Relaxed surfaces of Ni2ZrGa (Fm-3m)

Miller indices refer to the conventional cell with roughly a = 6.1 Å. A slab's termination, or an adsorbate's site, needn't be the most stable one. Unless it was free, the lattice is the bulk crystal's, which may come from another functional.

A (110) slab with NH3 added as an adsorbate (Ga8H3NNi16Zr8), relaxed in RPBE with the first 16 atoms held:
36
Lattice="4.3618 6.1685 0 -4.3618 6.1685 0 0 0 21.5427" pbc="T T F"
Zr 0 0 6.236
Zr 0 6.168 6.236
Ga 0 3.084 6.281
Ga 0 9.253 6.281
Ni -2.181 4.587 6.387
Ni 2.181 4.587 6.387
Ni -2.181 7.75 6.387
Ni 2.181 7.75 6.387
Ni 0 1.542 8.431
Zr -2.181 3.084 8.431
Zr 2.181 3.084 8.431
Ni 0 4.626 8.431
Ga -2.181 6.168 8.431
Ga 2.181 6.168 8.431
Ni 0 7.711 8.431
Ni 0 10.795 8.431
Zr 0 0.001 10.583
Zr 0 6.168 10.583
Ga -0.016 3.084 10.663
Ni -2.181 4.525 10.715
Ni 2.181 4.499 10.708
Ni -2.181 7.838 10.708
Ni 2.18 7.812 10.715
Ga 0.016 9.253 10.664
Ni -0.013 1.464 12.671
Ni -0.013 4.705 12.671
Ni 0.013 7.63 12.672
Ni 0.013 10.876 12.672
Ga -2.181 6.184 12.75
Ga 2.181 6.153 12.75
Zr 2.181 3.084 12.877
Zr -2.181 3.084 12.995
N 2.148 9.253 15.42
H -1.259 3.084 15.788
H -2.697 3.913 15.775
H 1.665 8.424 15.775
